Relaxed structures from a DFT study of these cases:
- (2,4-dimethylpentadienyl)(ethylcyclopentadienyl)ruthenium adsorbed on amorphous Ta2O5 with 4.7 OH per nm²
- the reaction O-H* + Ru(EtCp)(dmpd) → O-Ru(EtCp)* + Hdmpd (Ru(EtCp)(dmpd) = (2,4-dimethylpentadienyl)(ethylcyclopentadienyl)ruthenium) on amorphous Ta2O5 with 4.7 OH per nm²
- the reaction O-H* + Ru(EtCp)(dmpd) → O-Ru(dmpd)* + EtCpH (Ru(EtCp)(dmpd) = (2,4-dimethylpentadienyl)(ethylcyclopentadienyl)ruthenium) on amorphous Ta2O5 with 4.7 OH per nm²
- the reaction Ru(EtCp)(dmpd) → Ru(EtCp)* + dmpd* (Ru(EtCp)(dmpd) = (2,4-dimethylpentadienyl)(ethylcyclopentadienyl)ruthenium) on amorphous Ta2O5 with 4.7 OH per nm²

They can include metastable forms and reference structures, such as a clean host or a free molecule. Learned potentials proposed many of the starting structures, and made any amorphous part.

A slab (C7H22O66RuTa24), relaxed in r2SCAN+rVV10 with the first 49 atoms held:
120
Lattice="11.1278 0 0 -0.443 11.4116 0 0 0 35" pbc="T T F"
H 3.724 9.519 6
H 2.882 7.387 6.176
O 2.842 9.295 6.318
O 2.924 6.495 6.567
H 0.595 9.244 6.573
H 1.854 0.684 7.546
O 0.745 9.534 7.479
H 6.773 5.905 7.679
O 9.882 7.999 7.74
O 7.698 6.181 7.752
O 4.599 10.291 7.785
O 2.536 0.328 8.125
O 4.84 5.154 8.054
Ta 2.679 9.712 8.248
Ta 3.183 6.081 8.387
O 7.596 0.341 8.471
O 9.711 10.951 8.577
H 5.228 4.593 8.747
O 1.61 5.16 8.701
O 10.525 2.332 8.774
O 10.202 5.142 8.752
Ta 9.133 6.652 8.841
O 3.209 7.957 8.753
Ta 5.841 0.005 9.033
O 1.934 2.64 8.963
Ta 10.502 9.309 9.037
O 4.866 1.625 9.154
Ta 9.224 1.087 9.33
Ta 0.371 3.85 9.551
O 7.918 2.576 9.663
O 1.227 9.525 9.707
Ta 3.028 1.444 9.814
O 8.508 8.423 9.819
O 3.427 10.754 9.916
O -0.254 7.551 10.129
O 3.652 5.793 10.381
O 8.093 5.995 10.474
O 5.946 4.169 10.618
O 5.814 10.594 10.649
Ta 7.89 4.029 10.814
O 9.86 3.814 10.904
O 9.649 0.663 11.041
O 5.704 8.032 10.97
O 10.435 9.963 11.014
O 1.763 1.004 11.234
O 3.557 2.826 11.165
O 1.224 3.877 11.188
Ta 7.494 7.897 11.373
O 2.809 8.551 11.393
Ta 0.816 8.422 11.549
Ta 4.33 4.614 11.555
Ta 4.375 9.521 11.6
Ta -0.218 11.406 12.218
O 1.233 6.735 12.391
O -0.05 2.032 12.539
O 7.725 9.404 12.463
O 3.747 11.202 12.503
O 7.999 3.531 12.591
Ta 1.942 2.712 12.706
O 1.008 9.995 12.711
O 10.258 8.105 12.762
O 5.389 5.512 12.886
Ta 10.042 3.593 12.978
O 2.927 4.596 12.961
O 9.969 5.44 13.007
O 7.731 6.833 13.003
O 4.839 9.022 13.334
O 3.539 2.27 13.694
O 9.684 11.115 13.689
O 1.588 0.871 13.767
O 0.786 3.919 13.82
Ta 1.725 5.825 14.018
Ta 3.426 0.345 14.069
Ta 9.665 7.014 14.104
O 2.996 7.225 14.201
Ta 8.184 10.159 14.166
O 6.654 11.253 14.227
Ta 6.503 5.965 14.33
O 9.414 3.142 14.728
O 0.165 6.615 14.969
O 8.673 8.498 14.981
O 2.85 10.053 15.013
Ta 3.99 8.538 15.099
O 8.353 5.709 15.185
O 5.68 7.291 15.218
O 6.264 4.369 15.344
O 4.76 0.777 15.45
H 3.033 4.427 15.825
O 2.444 5.185 15.751
Ta 8.023 3.73 15.862
Ta 6.468 0.336 16.042
O 5.357 9.72 16.145
O 7.294 2.012 16.178
O 7.979 10.806 16.158
H 5.95 9.134 16.629
H 3.202 6.818 16.73
O 3.502 7.744 16.777
H 8.411 10.457 16.939
H 7.566 8.529 17.272
O 8.657 4.136 17.511
H 0.796 8.152 17.453
H 1.305 6.485 17.721
O 6.296 0.187 17.958
Ru 9.223 5.935 18.095
H 9.838 8.788 18.142
C 0.928 7.383 18.214
H 6.296 7.85 18.32
C 7.258 8.368 18.311
H 5.323 10.917 18.376
C 9.673 7.928 18.786
H 7.128 9.342 18.794
C 10.791 7.066 18.947
H 1.702 7.719 18.909
C 8.31 7.56 19.016
H 0.296 5.071 19.38
H 6.95 5.999 19.548
C 10.626 5.785 19.587
C 7.978 6.33 19.682
H 10.224 5.69 20.59
H 8.388 6.07 20.652

A slab (C7H22O66RuTa24), relaxed in r2SCAN+rVV10 with the first 49 atoms held:
120
Lattice="11.1278 0 0 -0.443 11.4116 0 0 0 35" pbc="T T F"
H 3.724 9.519 6
H 2.882 7.387 6.176
O 2.842 9.295 6.318
O 2.924 6.495 6.567
H 0.595 9.244 6.573
H 1.854 0.684 7.546
O 0.745 9.534 7.479
H 6.773 5.905 7.679
O 9.882 7.999 7.74
O 7.698 6.181 7.752
O 4.599 10.292 7.785
O 2.536 0.328 8.125
O 4.84 5.154 8.054
Ta 2.679 9.712 8.248
Ta 3.183 6.081 8.387
O 7.596 0.341 8.471
O 9.711 10.951 8.577
H 5.228 4.592 8.747
O 1.61 5.16 8.701
O 10.525 2.332 8.774
O 10.202 5.142 8.752
Ta 9.133 6.652 8.841
O 3.209 7.957 8.753
Ta 5.841 0.005 9.033
O 1.934 2.64 8.963
Ta 10.502 9.309 9.037
O 4.866 1.625 9.154
Ta 9.224 1.087 9.33
Ta 0.372 3.85 9.551
O 7.918 2.576 9.663
O 1.227 9.526 9.707
Ta 3.028 1.444 9.814
O 8.508 8.423 9.819
O 3.427 10.754 9.916
O -0.254 7.551 10.129
O 3.652 5.792 10.381
O 8.093 5.994 10.474
O 5.946 4.169 10.618
O 5.814 10.594 10.649
Ta 7.89 4.029 10.814
O 9.86 3.814 10.904
O 9.649 0.663 11.041
O 5.704 8.032 10.97
O 10.435 9.963 11.014
O 1.763 1.004 11.234
O 3.557 2.826 11.165
O 1.224 3.877 11.188
Ta 7.494 7.897 11.373
O 2.809 8.551 11.393
Ta 0.807 8.426 11.545
Ta 4.331 4.616 11.554
Ta 4.374 9.52 11.61
Ta -0.211 11.407 12.217
O 1.223 6.754 12.402
O 7.69 9.41 12.464
O 3.761 11.203 12.511
O -0.05 2.032 12.555
O 8 3.497 12.586
Ta 1.946 2.716 12.709
O 10.203 8.094 12.702
O 0.988 9.982 12.723
O 2.919 4.598 12.947
O 5.372 5.527 12.887
Ta 10.022 3.579 12.995
O 9.941 5.42 12.984
O 7.697 6.823 12.997
O 4.833 9.02 13.357
O 3.554 2.281 13.678
O 9.689 11.115 13.691
O 1.608 0.871 13.768
O 0.789 3.919 13.844
Ta 1.73 5.819 14.01
Ta 3.453 0.365 14.08
Ta 9.636 7.009 14.064
Ta 8.188 10.159 14.156
O 6.671 11.302 14.242
Ta 6.481 5.969 14.339
O 3.011 7.184 14.252
O 9.402 3.175 14.764
O 0.13 6.621 14.907
O 8.667 8.496 14.947
O 2.853 10.054 14.981
Ta 3.989 8.536 15.127
O 8.332 5.745 15.204
O 6.264 4.323 15.281
O 5.64 7.264 15.255
O 4.782 0.793 15.47
O 2.362 5.26 15.804
Ta 7.984 3.731 15.892
Ta 6.489 0.306 16.051
H 2.053 4.444 16.206
O 5.317 9.741 16.221
O 7.986 10.718 16.158
O 7.315 1.994 16.299
H 0.437 8.38 16.323
H 3.084 6.909 16.825
O 3.397 7.831 16.81
H 10.451 9.667 16.838
H 8.192 10.065 16.832
H 5.446 9.405 17.115
C -0.009 8.876 17.182
O 8.511 4.34 17.516
H 0.541 6.263 17.482
H 0.818 9.34 17.728
Ru 8.999 6.266 17.809
O 6.433 0.013 17.984
C 10.448 7.895 18.098
C -0.15 6.561 18.272
H 8.812 9.22 18.415
H 6.869 0.652 18.553
C 9.229 8.26 18.71
H 6.644 8.633 18.972
H 0.137 6.187 19.25
C 8.354 7.393 19.436
H 6.246 6.977 19.476
C 6.927 7.815 19.637
C 8.83 6.106 19.851
H 8.063 5.4 20.164
H 9.766 5.996 20.39
H 6.78 8.157 20.665

A slab (C14H32O66RuTa24), relaxed in r2SCAN+rVV10 with the first 49 atoms held:
137
Lattice="11.1278 0 0 -0.443 11.4116 0 0 0 35" pbc="T T F"
H 3.724 9.519 6
H 2.882 7.387 6.176
O 2.842 9.295 6.318
O 2.924 6.495 6.567
H 0.595 9.244 6.573
H 1.854 0.684 7.546
O 0.745 9.534 7.479
H 6.773 5.905 7.679
O 9.882 7.999 7.74
O 7.698 6.181 7.752
O 4.599 10.292 7.785
O 2.536 0.328 8.125
O 4.84 5.154 8.054
Ta 2.679 9.712 8.248
Ta 3.183 6.081 8.387
O 7.596 0.341 8.471
O 9.711 10.951 8.577
H 5.228 4.592 8.747
O 1.61 5.16 8.701
O 10.525 2.332 8.774
O 10.202 5.142 8.752
Ta 9.133 6.652 8.841
O 3.209 7.957 8.753
Ta 5.841 0.005 9.033
O 1.934 2.64 8.963
Ta 10.502 9.309 9.037
O 4.866 1.625 9.154
Ta 9.224 1.087 9.33
Ta 0.372 3.85 9.551
O 7.918 2.576 9.663
O 1.227 9.526 9.707
Ta 3.028 1.444 9.814
O 8.508 8.423 9.819
O 3.427 10.754 9.916
O -0.254 7.551 10.128
O 3.652 5.792 10.381
O 8.093 5.994 10.474
O 5.946 4.169 10.618
O 5.814 10.594 10.649
Ta 7.89 4.029 10.814
O 9.86 3.814 10.904
O 9.649 0.663 11.041
O 5.704 8.032 10.97
O 10.435 9.963 11.014
O 1.763 1.004 11.234
O 3.557 2.826 11.165
O 1.224 3.877 11.188
Ta 7.494 7.897 11.373
O 2.809 8.551 11.393
Ta 0.818 8.416 11.546
Ta 4.324 4.611 11.553
Ta 4.379 9.519 11.61
Ta -0.207 11.396 12.219
O 1.23 6.737 12.387
O 7.714 9.4 12.464
O 3.779 11.213 12.522
O -0.047 2.022 12.563
O 8.007 3.514 12.586
Ta 1.947 2.715 12.715
O 10.231 8.091 12.735
O 0.986 9.971 12.733
O 5.381 5.502 12.894
Ta 10.043 3.59 12.967
O 2.917 4.61 12.953
O 9.957 5.433 13.008
O 7.708 6.824 13.007
O 4.845 8.993 13.333
O 1.64 0.869 13.747
O 3.561 2.312 13.708
O 9.67 11.116 13.674
O 0.779 3.921 13.817
Ta 1.734 5.842 14.028
Ta 3.49 0.391 14.091
Ta 9.657 7.019 14.093
O 3.008 7.23 14.21
Ta 8.169 10.168 14.175
O 6.631 11.258 14.226
Ta 6.499 5.947 14.325
O 9.394 3.16 14.743
O 0.166 6.649 14.948
O 8.652 8.488 14.958
O 2.94 10.078 14.992
Ta 4.017 8.535 15.124
O 8.342 5.684 15.177
O 6.299 4.29 15.28
O 5.648 7.224 15.266
O 4.831 0.814 15.477
O 2.419 5.168 15.745
H 10.637 1.12 15.82
H -0.186 9.928 15.757
Ta 8.038 3.767 15.885
H 3.001 4.41 15.856
Ta 6.542 0.345 16.073
O 5.443 9.686 16.14
O 8.002 10.822 16.141
O 7.371 2.045 16.287
C 0.209 10.694 16.409
C 0.245 0.649 16.452
H 6.1 9.112 16.553
H 3.021 6.918 16.802
O 3.357 7.829 16.785
H 8.632 10.749 16.905
C 1.255 10.5 17.349
C 1.053 1.297 17.441
H 1.771 9.566 17.521
O 8.634 4.238 17.614
H 1.003 2.344 17.707
H 8.958 5.104 17.877
O 6.295 0.149 17.965
C 1.963 0.337 17.991
H 9.037 8.735 17.975
H 3.901 1.061 18.4
H 5.422 10.828 18.412
Ru 10.526 11.159 18.406
C 9.03 9.584 18.658
H -0.125 7.787 18.947
H 8.035 9.969 18.855
C 3.063 0.63 18.961
H 9.26 1.952 18.987
H 3.447 10.033 19.046
H 8.384 0.383 19.162
C 9.329 0.899 19.246
H 2.734 1.407 19.657
C 10.001 9.524 19.704
C 3.112 10.821 19.727
C -0.29 8.29 19.901
C 10.274 0.592 20.27
H 0.684 8.516 20.338
H 2.314 10.394 20.337
H -0.05 2.577 20.37
H 3.941 11.085 20.387
C 10.27 10.667 20.519
H 10.323 7.588 20.564
C 10.974 1.7 21.01
H -0.051 10.558 21.239
H 0.835 1.405 21.363
H 10.38 2.001 21.879
